Relaxed surfaces of SiO2 (R-3m)

Miller indices refer to the conventional cell with roughly a = 13.6 Å, c = 14.8 Å. A slab's termination, or an adsorbate's site, needn't be the most stable one. Unless it was free, the lattice is the bulk crystal's, which may come from another functional.

A (0001) slab (72 O and 36 Si atoms), relaxed in r2SCAN with the first 36 atoms held:
108
Lattice="13.6057 0 0 6.8029 11.7829 0 0 0 26.9976" pbc="T T F"
Si 12.053 5.163 11.802
Si 15.158 5.163 11.802
Si 10.498 7.857 11.802
Si 16.714 7.857 11.802
Si 12.05 10.546 11.802
Si 15.161 10.546 11.802
O 11.587 6.69 12.055
O 15.624 6.69 12.055
O 13.606 10.186 12.055
O 13.606 5.025 12.191
O 11.155 9.27 12.191
O 16.057 9.27 12.191
O 4.8 0 12.725
O 8.805 0 12.725
O 2.4 4.157 12.725
O 11.206 4.157 12.725
O 4.403 7.626 12.725
O 9.203 7.626 12.725
O 4.352 2.513 13.258
O 9.254 2.513 13.258
O 6.803 6.758 13.258
O 6.803 1.597 13.395
O 4.784 5.093 13.395
O 8.822 5.093 13.395
Si 5.247 1.237 13.647
Si 8.358 1.237 13.647
Si 3.695 3.926 13.647
Si 9.911 3.926 13.647
Si 5.25 6.62 13.647
Si 8.356 6.62 13.647
O 5.02 0.84 15.196
O 8.585 0.84 15.196
O 3.238 3.928 15.196
O 10.368 3.928 15.196
O 5.02 7.015 15.196
O 8.585 7.015 15.196
O 2.182 1.26 7.472
O 11.424 1.26 7.472
O 6.803 9.263 7.472
Si 12.501 2.451 7.67
Si 14.71 2.451 7.67
Si 8.373 9.601 7.67
Si 18.838 9.601 7.67
Si 9.478 11.514 7.67
Si 17.734 11.514 7.67
O 11.7 3.855 7.813
O 15.511 3.855 7.813
O 9.189 8.205 7.813
O 18.023 8.205 7.813
O 11.094 11.505 7.813
O 16.117 11.505 7.813
O 11.104 6.411 8.238
O 16.108 6.411 8.238
O 13.606 10.745 8.238
O 13.606 5.602 8.446
O 11.655 8.982 8.446
O 15.557 8.982 8.446
Si 12.056 5.186 8.694
Si 15.155 5.186 8.694
Si 10.519 7.848 8.694
Si 16.692 7.848 8.694
Si 12.069 10.532 8.694
Si 15.143 10.532 8.694
O 13.606 2.223 8.91
O 8.728 10.671 8.91
O 18.483 10.671 8.91
O 11.817 4.809 10.238
O 15.395 4.809 10.238
O 10.074 7.829 10.238
O 17.138 7.829 10.238
O 11.862 10.927 10.238
O 15.349 10.927 10.238
Si 5.246 1.236 16.752
Si 8.36 1.236 16.752
Si 3.694 3.925 16.752
Si 9.912 3.925 16.752
Si 5.25 6.621 16.752
Si 8.355 6.621 16.752
O 4.818 2.782 16.977
O 8.788 2.782 16.977
O 6.803 6.219 16.977
O 6.803 1.058 17.135
O 4.318 5.362 17.135
O 9.288 5.362 17.135
O 4.313 0.25 17.613
O 9.293 0.25 17.613
O 2.373 3.61 17.613
O 11.233 3.61 17.613
O 4.863 7.923 17.613
O 8.743 7.923 17.613
O 13.606 2.797 18.385
O 9.225 10.384 18.385
O 17.986 10.384 18.385
O 2.07 1.195 18.638
O 11.535 1.195 18.638
O 6.803 9.392 18.638
Si 12.021 2.749 18.741
Si 15.191 2.749 18.741
Si 8.391 9.036 18.741
Si 18.821 9.036 18.741
Si 9.976 11.781 18.741
Si 17.236 11.781 18.741
O 11.732 3.316 20.207
O 15.479 3.316 20.207
O 8.738 8.503 20.207
O 18.474 8.503 20.207
O 10.611 11.747 20.207
O 16.6 11.747 20.207

A (10-14) slab (72 O and 36 Si atoms), relaxed in r2SCAN:
108
Lattice="13.6057 0 0 0 16.4695 0 0 0 24.3271" pbc="T T F"
O 4.433 14.02 7.155
O 11.301 4.398 7.527
O 6.686 15.524 7.645
O 9.133 0.104 8.119
Si 5.036 15.063 8.072
O 4.387 0.118 8.164
O 13.535 2.867 8.233
O 11.18 1.774 8.284
Si 11.939 3.194 8.427
Si 8.001 15.521 8.442
O 2.285 1.663 8.512
O 2.055 6.553 8.556
O 0.013 8.047 8.605
Si 1.4 2.922 8.773
Si 10.796 5.169 8.937
Si 9.824 1.299 9.026
O 4.699 2.585 9.04
Si 3.811 1.244 9.106
O 8.715 2.449 9.129
O 11.271 6.665 9.088
O 9.209 5.04 9.193
O 6.747 4.152 9.527
O 4.306 5.159 9.475
O 1.945 4.116 9.573
Si 12.425 7.697 9.615
O 8.349 14.532 9.606
Si 2.771 5.623 9.672
O 5.347 14.733 9.671
Si 8.293 3.87 9.838
O 11.599 3.979 9.829
Si 1.221 7.455 9.771
Si 5.198 3.881 9.9
O 1.866 8.926 10.189
O 11.59 8.958 10.236
O 10.205 0.673 10.453
O 3.521 0.786 10.618
O 13.438 7.053 10.723
O 2.256 6.469 10.905
Si 8.276 14.245 11.239
Si 5.286 14.268 11.191
O 2.398 11.276 11.278
O 4.992 3.556 11.449
O 8.599 3.732 11.406
Si 1.52 9.919 11.377
O 13.565 10.38 11.383
Si 12.041 9.873 11.475
O 11.102 11.196 11.494
O 4.383 12.968 11.461
O 9.261 13.027 11.54
O 6.793 13.858 11.652
Si 9.837 0.322 11.995
O 8.727 15.61 11.965
Si 3.814 0.306 12.146
Si 2.997 12.49 12.124
O 4.824 15.513 12.118
O 1.987 13.753 12.152
Si 10.58 12.475 12.275
O 11.69 13.656 12.305
O 0.018 15.407 12.618
O 11.156 16.238 12.73
O 9.315 1.6 12.776
Si 8.376 2.923 12.795
O 1.819 9.241 12.821
O 2.428 16.298 12.809
O 6.852 2.416 12.887
Si 5.291 2.877 12.893
O 11.819 9.065 12.864
O 4.413 1.52 12.992
Si 12.141 15.021 13.031
Si 1.525 14.998 13.079
O 4.556 6.327 13.365
O 6.979 5.743 13.547
O 3.29 12.01 13.652
O 10.212 12.123 13.817
O 8.827 3.838 14.034
O 4.945 3.87 14.081
O 8.818 8.817 14.441
Si 1.613 8.915 14.37
Si 12.124 8.927 14.432
Si 5.59 5.341 14.499
Si 4.04 7.173 14.598
O 1.465 14.532 14.599
Si 7.992 5.099 14.655
O 0.065 8.644 14.743
O 4.866 8.68 14.697
O 12.068 14.733 14.664
O 2.505 7.637 14.795
O 11.208 7.757 15.077
O 11.702 10.347 15.141
O 9.146 6.131 15.182
O 2.113 10.211 15.23
Si 10.593 11.497 15.244
Si 3 11.552 15.164
Si 9.621 7.627 15.333
Si 5.411 9.874 15.497
O 6.798 4.749 15.665
O 4.757 6.243 15.714
Si 8.479 9.602 15.843
O 4.526 11.133 15.758
Si 12.416 13.744 15.828
O 6.882 9.93 16.037
O 9.237 11.022 15.986
O 2.425 12.678 16.106
O 11.284 12.693 16.151
Si 1.775 14.203 16.198
O 0.126 13.742 16.625
O 9.117 8.398 16.743
O 2.378 15.245 17.116

A (11-20) slab (48 O and 24 Si atoms), relaxed in r2SCAN:
72
Lattice="9.2806 0 0 -1.3855 12.5491 0 0 0 27.3257" pbc="T T F"
O 6.037 7.821 8.025
O 3.981 6.41 8.109
O 8.751 4.144 8.996
O -0.761 8.32 9.079
Si 6.895 8.593 9.15
O 1.26 2.162 9.231
Si 0.966 3.712 9.178
O 2.194 4.659 9.232
O 6.387 5.439 9.217
Si 5.315 6.756 9.219
Si 2.933 6.198 9.313
O 6.768 10.22 9.262
O 1.619 7.147 9.422
Si 7.697 5.027 10.006
O 7.795 12.545 9.996
Si 0.196 7.519 10.098
O 4.078 6.348 10.436
O 6.156 7.791 10.362
Si 0.817 1.198 10.511
Si 7.061 11.175 10.512
O -0.559 6.15 10.554
O 2.165 0.715 11.208
O 7.375 4.013 11.217
O 5.684 11.577 11.244
O 0.461 8.411 11.418
O 0.006 2.235 11.456
O 4.651 0.002 11.627
O 8.039 10.467 11.587
O 6.75 1.557 11.859
Si 7.838 2.725 12.048
O 1.33 10.812 12.013
Si 6.192 0.062 12.098
Si 1.752 12.36 12.133
Si 0.095 9.775 12.171
O 8.038 3.088 13.592
O 2.981 0.318 13.659
O -0.143 9.461 13.733
O 4.914 12.231 13.667
Si 6.143 0.189 15.193
Si 7.8 2.774 15.155
Si 1.703 12.487 15.228
O 6.565 1.737 15.312
Si 0.057 9.824 15.277
O 1.145 10.992 15.466
O -0.144 2.083 15.739
O 3.244 12.548 15.699
O 7.434 4.138 15.908
O 7.889 10.314 15.87
O 2.211 0.972 16.082
O 0.521 8.536 16.109
O 5.73 11.834 16.117
Si 0.834 1.374 16.814
O 8.454 6.399 16.771
Si 7.078 11.351 16.815
O 3.817 6.201 16.89
O 1.739 4.758 16.964
Si 7.699 5.03 17.228
O 0.1 0.005 17.33
Si 0.198 7.522 17.32
O 6.276 5.402 17.904
Si 4.963 6.351 18.013
O 1.127 2.329 18.064
Si 2.58 5.793 18.106
O 1.508 7.11 18.109
O 5.701 7.89 18.094
Si 6.929 8.837 18.148
O 6.635 10.387 18.095
Si 1 3.957 18.176
O 8.656 4.229 18.246
O -0.855 8.405 18.33
O 3.914 6.139 19.217
O 1.858 4.728 19.301
